Relaxed structures from a DFT study of these cases:
- (benzene)(1,3-cyclohexadiene)ruthenium adsorbed on a full inhibitor layer of (dimethylamino)trimethylsilane (bound by SiMe3(NMe2) + H* → SiC3H9* + C2H7N; 2.8 per nm²) on amorphous SiO2 with 4.1 OH per nm²
- the reaction O-H* + Ru(C6H6)(chd) → O-Ru(C6H6)(chd·H)* (Ru(C6H6)(chd) = (benzene)(1,3-cyclohexadiene)ruthenium) at a full inhibitor layer of (dimethylamino)trimethylsilane (bound by SiMe3(NMe2) + H* → SiC3H9* + C2H7N; 2.8 per nm²) on amorphous SiO2 with 4.1 OH per nm²
- the reaction Ru(C6H6)(chd) → Ru(C6H6)* + chd (Ru(C6H6)(chd) = (benzene)(1,3-cyclohexadiene)ruthenium) at a full inhibitor layer of (dimethylamino)trimethylsilane (bound by SiMe3(NMe2) + H* → SiC3H9* + C2H7N; 2.8 per nm²) on amorphous SiO2 with 4.1 OH per nm²
- (benzene)(1,3-cyclohexadiene)ruthenium adsorbed on a full inhibitor layer of (dimethylamino)trimethylsilane (bound by SiMe3(NMe2) + H* → SiC3H9* + C2H7N; 2.8 per nm²), less one molecule per cell, on amorphous SiO2 with 4.1 OH per nm²
- the reaction O-H* + Ru(C6H6)(chd) → O-Ru(C6H6)(chd·H)* (Ru(C6H6)(chd) = (benzene)(1,3-cyclohexadiene)ruthenium) at a full inhibitor layer of (dimethylamino)trimethylsilane (bound by SiMe3(NMe2) + H* → SiC3H9* + C2H7N; 2.8 per nm²), less one molecule per cell, on amorphous SiO2 with 4.1 OH per nm²
- the reaction Ru(C6H6)(chd) → Ru(C6H6)* + chd (Ru(C6H6)(chd) = (benzene)(1,3-cyclohexadiene)ruthenium) at a full inhibitor layer of (dimethylamino)trimethylsilane (bound by SiMe3(NMe2) + H* → SiC3H9* + C2H7N; 2.8 per nm²), less one molecule per cell, on amorphous SiO2 with 4.1 OH per nm²

They can include metastable forms and reference structures, such as a clean host or a free molecule. Learned potentials proposed many of the starting structures, and made any amorphous part.

A slab (C24H58O60RuSi33), relaxed in r2SCAN+rVV10 with the first 34 atoms held:
176
Lattice="12.0481 0 0 -0.1842 12.0409 0 0 0 30" pbc="T T F"
H 6.495 8.504 6
H 1.397 2.37 6.221
H 5.891 4.253 6.189
H 11.44 11.547 6.236
O 0.269 11.591 6.618
O 0.771 2.226 6.933
O 8.161 3.645 7.092
H 10.633 4.226 7.212
Si 6.606 3.958 7.436
Si 6.571 8.685 7.449
Si 0.771 0.764 7.654
O 7.192 10.182 7.744
H 2.94 4.14 7.884
Si 9.444 3.98 8.027
O 5.941 2.668 8.148
O 7.549 7.546 8.092
O 5.076 8.57 8.086
O 2.237 0.405 8.21
O 6.488 5.182 8.481
O 9.145 0.083 8.704
O 11.695 0.874 8.784
O 9.067 5.368 8.81
O 3.884 10.753 8.875
O 9.703 2.679 8.951
Si 7.654 6.183 8.968
Si 7.948 10.878 9.001
Si 3.326 0.06 9.346
Si 10.2 1.178 9.301
Si 4.285 9.267 9.312
O 8.806 9.659 9.647
O 2.968 8.441 9.835
O 6.863 11.426 10.101
O 5.329 9.28 10.562
O 2.308 11.819 10.685
Si 3.003 4.301 9.328
O 2.991 5.895 9.467
O 4.466 1.167 9.662
Si 5.35 2.523 9.654
O 4.372 3.753 9.985
O 1.797 3.584 10.142
O 7.3 6.459 10.514
Si 2.837 7.023 10.583
O 6.54 2.648 10.75
O 10.333 1.103 10.909
Si 9.217 9.5 11.216
O 1.396 6.775 11.298
O 10.687 10.05 11.536
O 11.746 3.263 11.557
O 4.136 7.028 11.575
O 9.037 3.195 11.741
Si 1.314 3.308 11.666
O 9.025 7.979 11.698
Si 7.111 11.488 11.718
Si 10.445 2.38 11.917
Si 7.694 7.087 11.936
Si 4.984 8.388 11.907
Si 7.593 2.478 11.961
Si 2.009 0.288 12.136
O 7.891 0.894 12.069
O 8.202 10.383 12.095
O 1.995 1.923 12.213
O 0.316 11.86 12.393
O 6.424 7.959 12.519
O 1.733 4.564 12.635
Si 1.177 6.097 12.772
O 5.909 11.227 12.774
O 4.015 9.243 12.866
Si 11.382 10.674 12.86
O 8.028 5.969 13.033
O 2.754 11.593 13.249
O 10.673 1.898 13.43
O 7.039 2.899 13.425
O 11.747 6.04 13.445
O 0.213 9.432 13.425
O 1.932 7.199 13.708
Si 3.382 10.262 13.947
O 10.327 11.363 13.905
Si 1.14 8.482 14.361
Si 5.93 11.346 14.418
Si 10.175 0.817 14.522
Si 8.355 6.166 14.619
H 4.182 3.582 14.653
O 6.044 0.873 14.783
O 8.618 1.184 14.818
Si 7.21 1.984 14.769
H 1.487 2.238 14.75
H 5.117 5.071 14.847
O 9.726 7.031 14.765
H 6.667 7.611 14.78
Si 11.252 6.534 14.941
O 2.336 9.434 14.868
O 4.541 10.721 14.956
O 7.151 10.59 15.13
H 1.159 11.511 15.209
O 7.11 6.945 15.317
C 4.526 4.322 15.381
O 8.662 4.787 15.36
O 0.119 7.815 15.423
H 0.656 3.455 15.717
H 7.966 4.193 15.693
C 1.253 2.543 15.774
H 3.64 4.823 15.783
O 10.921 1.003 15.924
O 11.416 5.381 16.037
O 6.941 2.935 16.052
H 9.545 8.96 16.15
H 2.2 2.783 16.259
C 1.067 11.611 16.29
H 10.057 10.63 16.412
Si 0.368 1.154 16.633
Si 5.524 3.548 16.746
Si 7.622 10.413 16.735
H 0.51 10.743 16.652
H 2.075 11.564 16.707
C 9.384 9.847 16.761
H 4.329 1.369 16.925
H 6.618 8.185 17.152
H 2.689 8.814 17.185
H 10.011 3.008 17.324
H 8.454 0.699 17.375
H 5.427 9.476 17.368
H 6.707 0.472 17.516
H 6.603 5.643 17.536
C 6.469 9.193 17.537
C 4.596 2.183 17.604
Si 11.109 5.234 17.671
C 7.491 12.03 17.656
H 8.875 4.254 17.82
H 9.388 7.01 17.842
H 9.66 9.606 17.791
H 3.672 2.587 18.028
C 9.881 3.869 17.981
C 6.074 4.805 17.997
H 1.194 4.034 18.121
H 11.007 7.678 18.089
C 2.538 8.438 18.189
H 1.373 5.784 18.299
C 10.364 6.822 18.296
H 4.462 7.437 18.297
H 5.168 1.764 18.434
C 0.161 1.343 18.469
C 0.707 4.938 18.489
H 5.194 5.205 18.508
H 0.646 9.45 18.455
H 6.624 9.174 18.619
H 7.596 11.826 18.726
H 11.615 2.2 18.771
H 6.719 4.354 18.754
C 3.548 7.672 18.827
H 11.743 0.442 18.878
H 1.144 1.438 18.938
C 1.378 8.796 18.912
H 4.943 11.22 18.878
H 9.94 3.525 19.018
H 2.543 11.938 18.993
H 10.22 6.764 19.379
H 0.598 4.843 19.572
C 4.358 11.125 19.784
C 2.999 11.563 19.906
C 3.345 7.185 20.145
Ru 3.124 9.42 20.117
C 1.181 8.355 20.247
H 4.114 6.599 20.633
H 0.293 8.64 20.795
C 2.18 7.551 20.854
H 5.809 9.926 20.919
C 4.836 10.406 20.915
H 1.613 0.205 21.185
C 2.706 0.187 21.181
H 3.03 1.237 21.201
H 2.066 7.249 21.887
C 3.867 10.266 21.963
C 3.052 11.466 22.403
H 4.125 9.573 22.761
H 3.85 0.081 23.036
H 2.225 11.124 23.03

A slab (C24H58O60RuSi33), relaxed in r2SCAN+rVV10 with the first 34 atoms held:
176
Lattice="12.0481 0 0 -0.1842 12.0409 0 0 0 30" pbc="T T F"
H 6.495 8.504 6
H 1.397 2.37 6.221
H 5.891 4.253 6.189
H 11.44 11.547 6.236
O 0.269 11.591 6.618
O 0.771 2.226 6.933
O 8.161 3.645 7.092
H 10.633 4.226 7.212
Si 6.606 3.958 7.436
Si 6.571 8.685 7.449
Si 0.771 0.764 7.654
O 7.192 10.182 7.744
H 2.94 4.14 7.884
Si 9.444 3.98 8.027
O 5.941 2.668 8.148
O 7.549 7.546 8.092
O 5.076 8.57 8.086
O 2.237 0.405 8.21
O 6.488 5.182 8.481
O 9.145 0.083 8.704
O 11.695 0.874 8.784
O 9.067 5.368 8.81
O 3.884 10.753 8.875
O 9.703 2.679 8.951
Si 7.654 6.183 8.968
Si 7.948 10.878 9.001
Si 3.326 0.06 9.346
Si 10.2 1.178 9.301
Si 4.285 9.267 9.312
O 8.806 9.659 9.647
O 2.968 8.441 9.835
O 6.863 11.426 10.101
O 5.329 9.28 10.562
O 2.308 11.819 10.685
Si 3.004 4.3 9.328
O 2.997 5.895 9.465
O 4.466 1.166 9.662
Si 5.351 2.522 9.653
O 4.373 3.752 9.985
O 1.8 3.585 10.146
O 7.301 6.453 10.516
Si 2.839 7.022 10.582
O 6.544 2.649 10.745
O 10.334 1.102 10.908
Si 9.216 9.498 11.217
O 1.398 6.772 11.294
O 10.688 10.04 11.538
O 11.749 3.262 11.56
O 4.136 7.03 11.577
O 9.043 3.196 11.737
Si 1.317 3.308 11.67
O 9.023 7.977 11.696
Si 7.112 11.49 11.718
Si 10.448 2.378 11.917
Si 7.693 7.084 11.937
Si 4.983 8.39 11.908
Si 7.598 2.48 11.954
Si 2.004 0.286 12.136
O 7.895 0.896 12.065
O 8.2 10.382 12.095
O 1.993 1.921 12.218
O 0.31 11.857 12.388
O 6.424 7.96 12.517
O 1.733 4.564 12.638
Si 1.179 6.099 12.768
O 5.909 11.237 12.775
O 4.02 9.246 12.87
Si 11.383 10.668 12.86
O 8.026 5.975 13.046
O 2.743 11.588 13.252
O 10.672 1.893 13.43
O 7.044 2.908 13.415
O 11.746 6.049 13.434
O 0.219 9.434 13.433
O 1.937 7.2 13.703
O 10.32 11.355 13.899
Si 3.381 10.262 13.951
Si 1.147 8.48 14.366
Si 5.922 11.362 14.418
Si 10.166 0.808 14.515
H 4.192 3.532 14.604
Si 8.353 6.207 14.629
H 5.091 5.049 14.741
H 6.69 7.683 14.735
O 6.037 0.891 14.781
O 8.611 1.185 14.81
Si 7.21 1.995 14.761
O 9.737 7.052 14.761
H 1.512 2.173 14.862
Si 11.256 6.536 14.933
O 2.342 9.43 14.876
O 4.534 10.738 14.958
O 7.137 10.604 15.137
C 4.52 4.306 15.303
O 7.121 7.031 15.298
H 1.191 11.476 15.295
O 8.642 4.849 15.412
O 0.13 7.807 15.427
H 7.953 4.222 15.699
H 3.623 4.8 15.689
H 0.667 3.399 15.803
O 10.903 0.982 15.921
C 1.252 2.481 15.88
O 6.948 2.959 16.036
O 11.416 5.368 16.014
H 9.476 8.923 16.195
H 2.187 2.708 16.392
H 10.011 10.589 16.427
C 1.025 11.554 16.368
Si 0.318 1.095 16.695
Si 5.528 3.602 16.697
Si 7.577 10.42 16.75
H 0.454 10.675 16.678
C 9.327 9.821 16.792
H 2.003 11.515 16.856
H 4.327 1.438 16.959
H 6.379 8.266 17.065
H 10.117 2.955 17.298
H 8.412 0.715 17.383
H 6.61 5.727 17.402
H 2.561 9.217 17.407
H 6.666 0.469 17.535
C 6.38 9.242 17.548
H 5.366 9.648 17.519
C 4.623 2.263 17.611
Si 11.128 5.215 17.651
C 7.457 12.038 17.668
H 8.937 4.139 17.837
H 9.36 6.948 17.849
H 9.603 9.594 17.826
C 6.066 4.918 17.893
C 9.963 3.799 17.972
H 3.72 2.677 18.068
H 1.27 4.106 18.082
H 10.969 7.652 18.078
H 1.372 5.862 18.243
C 10.347 6.78 18.288
H 4.263 7.626 18.261
H 5.231 1.859 18.423
H 5.179 5.352 18.363
C 2.394 8.713 18.35
C 0.006 1.245 18.527
C 0.747 4.99 18.45
H 6.64 9.097 18.6
H 6.691 4.503 18.688
H 0.483 9.693 18.734
H 7.566 11.833 18.738
H 11.08 0.812 18.769
C 3.362 7.806 18.834
H 0.021 2.264 18.909
H 4.487 11.346 18.928
H 10.065 3.438 18.999
H 0.764 0.671 19.066
C 1.222 8.996 19.104
H 10.222 6.713 19.373
H 0.658 4.904 19.536
H 2.859 0.829 19.589
C 4.042 11.253 19.917
C 3.204 7.226 20.118
C 3.48 0.441 20.4
C 1.044 8.358 20.356
Ru 2.991 9.413 20.373
H 3.968 6.568 20.515
H 4.196 1.24 20.637
H 5.749 10.035 20.683
C 2.017 7.464 20.859
C 4.771 10.467 20.867
H 0.177 8.597 20.959
H 1.564 0.204 21.394
C 2.628 0.099 21.626
H 1.886 7.016 21.836
C 4.041 10.185 22.056
C 2.709 10.716 22.064
H 2.832 0.795 22.452
H 4.431 9.524 22.822
H 2.06 10.356 22.861

A slab (C24H58O60RuSi33), relaxed in r2SCAN+rVV10 with the first 34 atoms held:
176
Lattice="12.0481 0 0 -0.1842 12.0409 0 0 0 30" pbc="T T F"
H 6.495 8.504 6
H 1.397 2.37 6.221
H 5.891 4.253 6.189
H 11.44 11.547 6.236
O 0.269 11.591 6.618
O 0.771 2.226 6.933
O 8.161 3.645 7.092
H 10.633 4.226 7.212
Si 6.606 3.958 7.436
Si 6.571 8.685 7.449
Si 0.771 0.764 7.654
O 7.192 10.182 7.744
H 2.94 4.14 7.884
Si 9.444 3.98 8.027
O 5.941 2.668 8.148
O 7.549 7.546 8.092
O 5.076 8.57 8.086
O 2.237 0.405 8.21
O 6.488 5.182 8.481
O 9.145 0.083 8.704
O 11.695 0.874 8.784
O 9.067 5.368 8.81
O 3.884 10.753 8.875
O 9.703 2.679 8.951
Si 7.654 6.183 8.968
Si 7.948 10.878 9.001
Si 3.326 0.06 9.346
Si 10.2 1.178 9.301
Si 4.285 9.267 9.312
O 8.806 9.659 9.647
O 2.968 8.441 9.835
O 6.863 11.426 10.101
O 5.329 9.28 10.562
O 2.308 11.819 10.685
Si 3.003 4.301 9.329
O 2.99 5.896 9.468
O 4.466 1.167 9.663
Si 5.351 2.523 9.654
O 4.374 3.754 9.985
O 1.8 3.582 10.145
O 7.301 6.456 10.515
Si 2.837 7.023 10.584
O 6.543 2.65 10.748
O 10.335 1.103 10.909
Si 9.217 9.499 11.216
O 1.397 6.776 11.302
O 10.689 10.046 11.534
O 11.749 3.264 11.56
O 4.136 7.028 11.576
O 9.042 3.197 11.741
Si 1.317 3.308 11.67
O 9.027 7.977 11.698
Si 7.112 11.491 11.718
Si 10.448 2.38 11.917
Si 7.697 7.084 11.937
Si 4.985 8.388 11.907
Si 7.597 2.48 11.958
Si 2.008 0.287 12.137
O 7.895 0.896 12.065
O 8.2 10.382 12.095
O 1.995 1.923 12.22
O 0.314 11.858 12.39
O 6.425 7.956 12.519
O 1.737 4.564 12.638
Si 1.181 6.097 12.776
O 5.908 11.239 12.775
O 4.021 9.244 12.869
Si 11.385 10.669 12.858
O 8.035 5.969 13.038
O 2.752 11.59 13.249
O 10.677 1.893 13.429
O 7.04 2.904 13.419
O 0.22 9.431 13.424
O 11.753 6.04 13.452
O 1.939 7.201 13.708
Si 3.385 10.263 13.948
O 10.322 11.354 13.898
Si 1.147 8.483 14.362
Si 5.928 11.358 14.418
Si 10.168 0.808 14.513
Si 8.363 6.179 14.623
H 4.172 3.487 14.664
O 6.04 0.885 14.789
O 8.613 1.185 14.807
Si 7.21 1.993 14.766
H 5.066 5.01 14.769
O 9.736 7.04 14.766
H 6.673 7.626 14.758
Si 11.26 6.537 14.948
O 2.342 9.435 14.871
H 1.546 2.234 14.976
O 4.54 10.732 14.957
O 7.147 10.599 15.128
C 4.506 4.271 15.348
O 7.12 6.973 15.308
H 1.256 11.565 15.272
O 8.669 4.811 15.384
O 0.127 7.82 15.428
H 7.975 4.203 15.702
H 3.612 4.765 15.74
O 10.905 0.983 15.918
H 0.657 3.416 15.932
C 1.246 2.5 15.995
O 6.953 2.951 16.047
O 11.425 5.386 16.046
H 9.516 8.939 16.187
C 1.025 11.557 16.337
H 10.023 10.614 16.427
H 0.423 10.668 16.539
H 2.161 2.715 16.55
Si 0.302 1.075 16.726
Si 5.541 3.588 16.734
Si 7.591 10.408 16.739
C 9.35 9.835 16.785
H 1.969 11.456 16.879
H 4.351 1.421 17.038
H 6.572 8.182 17.161
H 10.157 2.944 17.279
H 2.486 9.045 17.305
H 5.379 9.483 17.285
H 8.403 0.706 17.356
H 6.63 5.719 17.4
C 6.409 9.199 17.516
H 6.665 0.443 17.555
C 4.655 2.254 17.676
Si 11.089 5.231 17.675
C 7.463 12.022 17.663
H 8.935 4.074 17.836
H 9.253 6.903 17.789
H 9.62 9.611 17.821
C 6.093 4.917 17.909
C 9.973 3.769 17.968
H 3.755 2.675 18.136
H 10.826 7.656 18.092
H 1.237 4.187 18.215
H 1.298 5.949 18.35
C 10.224 6.766 18.274
C 2.299 8.708 18.317
H 5.214 5.358 18.387
H 0.308 9.573 18.427
H 5.267 1.857 18.489
C 0.681 5.067 18.543
C 11.982 1.16 18.556
H 4.261 7.821 18.551
H 6.512 9.209 18.605
H 10.934 0.91 18.735
H 6.729 4.511 18.699
H 4.723 11.178 18.744
H 7.605 11.82 18.73
H 0.121 2.138 18.999
H 10.087 3.395 18.988
C 3.306 8.007 19.026
C 1.074 9.024 18.96
H 0.544 0.424 19.087
H 2.787 0.417 19.15
H 10.05 6.695 19.352
H 0.544 4.996 19.626
C 4.33 11.193 19.758
C 3.092 11.893 19.935
Ru 2.732 9.811 20.21
C 0.839 8.591 20.288
C 3.106 7.623 20.37
H 6.131 10.458 20.649
H 6.097 0.148 20.827
H -0.095 8.83 20.783
C 5.38 11.228 20.85
H 3.89 7.118 20.92
C 1.867 7.936 20.999
C 2.484 11.68 21.205
H 1.681 0.025 21.44
H 1.72 7.686 22.043
C 3.231 10.809 22.064
C 4.727 10.996 22.219
H 5.148 10.108 22.699
H 4.932 11.836 22.897
H 2.718 10.47 22.962

A slab (C12H44O60Si33), relaxed in r2SCAN+rVV10 with the first 34 atoms held:
149
Lattice="12.0481 0 0 -0.1842 12.0409 0 0 0 27.5" pbc="T T F"
H 6.495 8.504 6
H 1.397 2.37 6.221
H 5.891 4.253 6.189
H 11.44 11.547 6.235
O 0.269 11.591 6.618
O 0.771 2.226 6.933
O 8.161 3.645 7.092
H 10.633 4.226 7.212
Si 6.606 3.958 7.436
Si 6.571 8.685 7.449
Si 0.771 0.764 7.654
O 7.192 10.182 7.743
H 2.94 4.14 7.884
Si 9.444 3.98 8.027
O 5.941 2.668 8.148
O 7.549 7.546 8.092
O 5.076 8.57 8.086
O 2.237 0.405 8.21
O 6.488 5.182 8.481
O 9.145 0.083 8.704
O 11.695 0.874 8.784
O 9.067 5.368 8.81
O 3.884 10.753 8.875
O 9.703 2.679 8.951
Si 7.654 6.183 8.968
Si 7.948 10.878 9
Si 3.326 0.06 9.347
Si 10.2 1.178 9.301
Si 4.285 9.267 9.312
O 8.806 9.659 9.647
O 2.968 8.441 9.835
O 6.863 11.426 10.101
O 5.329 9.28 10.562
O 2.308 11.819 10.685
Si 3.004 4.304 9.332
O 2.997 5.898 9.481
O 4.469 1.165 9.664
Si 5.356 2.52 9.659
O 4.373 3.749 9.986
O 1.794 3.604 10.155
O 7.305 6.455 10.519
Si 2.841 7.028 10.594
O 6.541 2.645 10.767
O 10.344 1.101 10.906
Si 9.22 9.487 11.206
O 1.409 6.786 11.328
O 10.705 10.027 11.453
O 11.751 3.271 11.588
O 4.135 7.041 11.591
Si 1.32 3.326 11.682
O 9.027 7.971 11.705
Si 7.121 11.48 11.715
O 9.055 3.184 11.751
Si 10.46 2.365 11.93
Si 7.696 7.079 11.946
Si 4.985 8.401 11.918
Si 7.61 2.467 11.969
Si 2.004 0.31 12.126
O 7.908 0.883 12.065
O 8.211 10.373 12.09
O 1.999 1.94 12.217
O 0.309 11.872 12.351
O 6.423 7.953 12.527
O 1.75 4.575 12.656
Si 1.206 6.111 12.804
Si 11.409 10.645 12.771
O 5.916 11.228 12.771
O 4.013 9.263 12.877
O 8.042 5.962 13.046
O 2.75 11.635 13.245
O 0.276 9.413 13.292
O 10.691 1.842 13.43
O 7.095 2.872 13.452
O 11.782 6.05 13.489
O 1.962 7.219 13.742
O 10.314 11.27 13.807
Si 3.372 10.305 13.938
Si 1.158 8.53 14.324
Si 5.929 11.336 14.414
Si 10.215 0.706 14.476
Si 8.399 6.13 14.631
H 4.289 3.411 14.719
O 6.097 0.857 14.805
O 8.674 1.104 14.826
Si 7.287 1.941 14.784
H 5.194 4.929 14.76
O 9.752 7.019 14.782
H 6.673 7.52 14.791
O 2.295 9.529 14.868
Si 11.292 6.592 14.968
O 4.519 10.768 14.953
O 7.104 10.511 15.126
O 7.15 6.891 15.343
C 4.636 4.217 15.373
O 8.765 4.758 15.365
O 0.1 7.934 15.383
H 8.1 4.139 15.713
O 11.038 0.747 15.831
H 3.752 4.733 15.757
H 1.886 1.939 16.086
O 7.072 2.885 16.083
O 11.561 5.536 16.146
H 9.869 10.304 16.298
H 9.273 8.653 16.408
H 1.556 11.173 16.439
H 0.594 3.078 16.469
C 1.142 2.21 16.842
Si 5.678 3.56 16.766
C 9.185 9.648 16.841
Si 7.455 10.29 16.753
Si -0.001 0.767 17.127
H 4.433 1.43 17.125
H 6.199 8.155 17.058
H 0.152 10.354 17.127
C 0.795 11.234 17.217
H 8.266 0.597 17.346
H 6.83 5.666 17.4
H 2.164 6.608 17.403
H 5.192 9.568 17.419
H 2.175 4.843 17.515
C 6.196 9.146 17.51
H 6.533 0.315 17.552
C 4.76 2.27 17.74
H 1.681 2.5 17.745
C 7.336 11.909 17.666
Si 11.927 5.74 17.763
C 6.28 4.882 17.921
C 1.735 5.751 17.93
H 11.589 8.209 17.902
H 9.516 9.603 17.88
H 3.869 2.735 18.172
H 1.309 11.169 18.181
H 10.102 4.214 18.352
H 5.429 5.353 18.421
H 10.129 7.326 18.362
C 11.22 7.328 18.425
H 10.217 1.638 18.592
H 5.362 1.888 18.566
H 11.652 3.41 18.604
H 6.41 9.026 18.577
C 10.981 0.863 18.652
C 11.127 4.356 18.706
H 6.925 4.454 18.693
H 7.489 11.724 18.734
H 10.29 11.944 18.783
H 2.034 5.823 18.979
H 11.578 1.046 19.549
H 11.487 7.421 19.481
H 11.082 4.601 19.771

A slab (C24H58O60RuSi33), relaxed in r2SCAN+rVV10 with the first 34 atoms held:
176
Lattice="12.0481 0 0 -0.1842 12.0409 0 0 0 30" pbc="T T F"
H 6.495 8.504 6
H 1.397 2.37 6.221
H 5.891 4.253 6.189
H 11.44 11.547 6.236
O 0.269 11.591 6.618
O 0.771 2.226 6.933
O 8.161 3.645 7.092
H 10.633 4.226 7.212
Si 6.606 3.958 7.436
Si 6.571 8.685 7.449
Si 0.771 0.764 7.654
O 7.192 10.182 7.744
H 2.94 4.14 7.884
Si 9.444 3.98 8.027
O 5.941 2.668 8.148
O 7.549 7.546 8.092
O 5.076 8.57 8.086
O 2.237 0.405 8.21
O 6.488 5.182 8.481
O 9.145 0.083 8.704
O 11.695 0.874 8.784
O 9.067 5.368 8.81
O 3.884 10.753 8.875
O 9.703 2.679 8.951
Si 7.654 6.183 8.968
Si 7.948 10.878 9.001
Si 3.326 0.06 9.346
Si 10.2 1.178 9.301
Si 4.285 9.267 9.312
O 8.806 9.659 9.647
O 2.968 8.441 9.835
O 6.863 11.426 10.101
O 5.329 9.28 10.562
O 2.308 11.819 10.685
Si 3.003 4.32 9.326
O 3.003 5.914 9.469
Si 5.344 2.523 9.648
O 4.464 1.167 9.661
O 4.362 3.75 9.987
O 1.777 3.65 10.146
O 7.389 6.415 10.565
Si 2.837 7.031 10.595
O 6.549 2.645 10.722
O 10.33 1.112 10.912
Si 9.211 9.491 11.216
O 1.396 6.79 11.32
O 10.671 10.106 11.46
O 11.747 3.288 11.568
O 4.133 7.032 11.589
O 9.046 3.197 11.715
Si 1.314 3.359 11.671
Si 7.12 11.484 11.698
O 9.036 7.985 11.759
Si 10.454 2.392 11.917
Si 7.599 2.49 11.935
Si 4.985 8.396 11.911
Si 7.719 7.053 12.027
Si 1.994 0.35 12.107
O 7.861 0.898 12.093
O 8.216 10.395 12.097
O 2.023 1.981 12.179
O 0.273 11.991 12.327
O 6.426 7.965 12.505
O 1.726 4.603 12.666
O 5.876 11.131 12.663
Si 1.172 6.139 12.806
O 3.972 9.253 12.838
Si 11.37 10.768 12.759
O 0.293 9.556 13.223
O 2.73 11.657 13.22
O 8.02 6.053 13.26
O 10.675 1.931 13.442
O 7.051 2.976 13.374
O 11.759 6.06 13.524
O 1.894 7.284 13.729
O 10.299 11.395 13.838
Si 3.361 10.319 13.888
H 4.097 2.29 13.95
H 4.838 4.949 14.238
Si 1.109 8.629 14.261
Si 5.93 11.304 14.288
O 6.134 0.823 14.544
Si 10.155 0.835 14.511
Si 7.175 2.036 14.703
H 7.124 8.244 14.661
O 2.28 9.574 14.827
O 8.633 1.326 14.859
Si 8.232 6.282 14.905
O 4.536 10.76 14.884
C 3.772 2.327 14.991
H 2.804 2.838 14.996
Si 11.359 6.623 15.026
O 7.138 10.538 15.023
O 9.787 6.798 15.065
H 3.631 1.3 15.33
C 4.729 5.044 15.325
O 7.258 7.546 15.311
O -0.029 8.112 15.275
H 3.707 5.391 15.507
H 5.435 5.804 15.643
O 10.922 0.892 15.907
O 6.54 2.833 15.944
O 8.005 5.093 15.909
Si 4.947 3.334 16.031
H 1.396 11.363 16.093
O 0.009 5.774 16.232
H 2.825 7.184 16.369
H 9.192 8.72 16.384
H 9.774 10.374 16.446
H 1.782 2.068 16.695
H 0.126 10.306 16.709
Si 7.379 10.436 16.678
H 9.082 3.272 16.812
H 5.416 8.879 16.841
C 9.058 9.675 16.887
C 0.716 11.198 16.929
H 1.978 8.587 17.017
H 0.387 3.059 17.105
H 8.483 0.661 17.236
Si 11.895 0.651 17.215
H 5.66 7.008 17.201
C 2.228 7.546 17.21
H 6.715 0.628 17.267
C 0.926 2.148 17.366
C 5.83 9.699 17.42
H 5.081 10.495 17.425
C 7.617 0.057 17.494
Si 0.736 6.486 17.577
H 6.205 5.405 17.721
C 4.529 3.05 17.828
H 7.855 7.922 17.79
H 1.332 10.984 17.808
C 9.067 3.422 17.884
H 10.88 4.565 17.923
H 9.321 9.564 17.942
H 4.714 1.989 18.034
H 11.442 8.507 18.041
H 3.48 3.234 18.052
Ru 7.827 5.174 18.07
C 6.099 6.606 18.106
H 2.875 7.529 18.091
H 2.249 4.668 18.192
H 7.198 2.402 18.259
H 10.498 7.046 18.321
H 1.31 2.256 18.382
C 7.406 7.166 18.408
H 5.147 3.628 18.515
C 10.139 4.073 18.536
C 11.484 7.497 18.451
H 5.978 9.377 18.452
H 7.451 11.936 18.577
C 8.048 2.877 18.718
C 1.416 5.162 18.692
H 10.136 11.508 18.723
C 10.891 0.396 18.758
H 4.23 5.929 18.943
H 10.198 1.211 18.959
H 0.73 4.39 19.025
C 5.143 6.419 19.283
H 11.688 7.573 19.523
H 11.578 0.331 19.608
H 1.822 5.666 19.575
C 8.025 6.611 19.571
H 4.862 7.415 19.635
C 10.319 3.949 19.912
H 9.031 6.897 19.855
C 8.303 2.662 20.082
C 7.321 5.538 20.171
H 11.167 4.426 20.388
H 5.425 4.584 20.404
C 5.826 5.601 20.381
H 7.586 2.1 20.671
C 9.444 3.172 20.675
H 7.862 4.974 20.92
H 5.614 6.029 21.369
H 9.64 3.005 21.727
